Relaxed structures: Fm-3m Ni(111) on P63/mmc Tc(0001)

4 cells of Ni(111) on 3 of Tc(0001), with [1-10] along [1-100]; the film is strained by −3.5% and −3.5% in the plane and +3.9% along its normal. The learned potential PET-MAD placed the film on the substrate, for up to three pairs of terminations. DFT then relaxed up to 6 Å on each side of the interface, with the rest of the substrate held and the rest of the film rigid, and the same atoms of each slab alone.

The interface (Ni24Tc18), relaxed in r2SCAN+rVV10:
42
Lattice="0 4.7343 0 -4.1 -2.3671 0 0 0 38.4" pbc="T T F"
Tc -4.095 -0.786 7.499
Tc -1.361 -0.786 7.499
Tc -2.728 1.581 7.499
Tc -2.728 -1.572 9.596
Tc -4.094 0.795 9.596
Tc -1.361 0.795 9.596
Tc -4.099 -0.791 11.804
Tc -2.732 1.576 11.804
Tc -1.366 3.943 11.804
Tc -4.088 0.781 13.919
Tc -1.358 0.78 13.918
Tc -2.723 3.151 13.917
Tc -2.735 1.585 16.204
Tc -0.011 1.566 16.195
Tc -1.36 3.936 16.202
Tc -2.733 -1.524 18.298
Tc -4.063 0.753 18.288
Tc -1.411 0.757 18.288
Ni -2.654 0.049 20.497
Ni -0.543 1.26 20.524
Ni -2.641 2.353 20.563
Ni -0.651 3.637 20.559
Ni -4.015 -2.318 22.601
Ni -1.98 -1.141 22.597
Ni -4.014 0.063 22.588
Ni -1.951 1.219 22.594
Ni -3.33 -1.128 24.635
Ni -1.278 0.051 24.638
Ni -3.326 1.238 24.636
Ni -1.277 2.42 24.635
Ni -2.638 0.064 26.675
Ni -0.588 1.248 26.675
Ni -2.638 2.431 26.675
Ni -0.588 3.615 26.675
Ni -4.005 -2.303 28.755
Ni -1.955 -1.119 28.755
Ni -4.005 0.064 28.755
Ni -1.955 1.248 28.755
Ni -3.321 -1.119 30.835
Ni -1.272 0.064 30.835
Ni -3.321 1.248 30.835
Ni -1.272 2.431 30.835

The strained slab of Fm-3m Ni(111) alone (Ni24), relaxed in r2SCAN+rVV10:
24
Lattice="0 4.7343 0 -4.1 -2.3671 0 0 0 24" pbc="T T F"
Ni -2.649 0.045 6.921
Ni -0.599 1.229 6.921
Ni -2.649 2.412 6.921
Ni -0.599 3.596 6.921
Ni -4.019 0.04 8.948
Ni -1.969 1.223 8.948
Ni -4.019 2.407 8.948
Ni -1.969 3.59 8.948
Ni -3.331 -1.136 10.992
Ni -1.281 0.048 10.992
Ni -3.331 1.231 10.992
Ni -1.281 2.415 10.992
Ni -2.646 0.05 13.04
Ni -0.596 1.234 13.04
Ni -2.646 2.417 13.04
Ni -0.596 3.601 13.04
Ni -4.013 -2.317 15.12
Ni -1.963 -1.134 15.12
Ni -4.013 0.05 15.12
Ni -1.963 1.234 15.12
Ni -3.33 -1.134 17.2
Ni -1.28 0.05 17.2
Ni -3.33 1.234 17.2
Ni -1.28 2.417 17.2
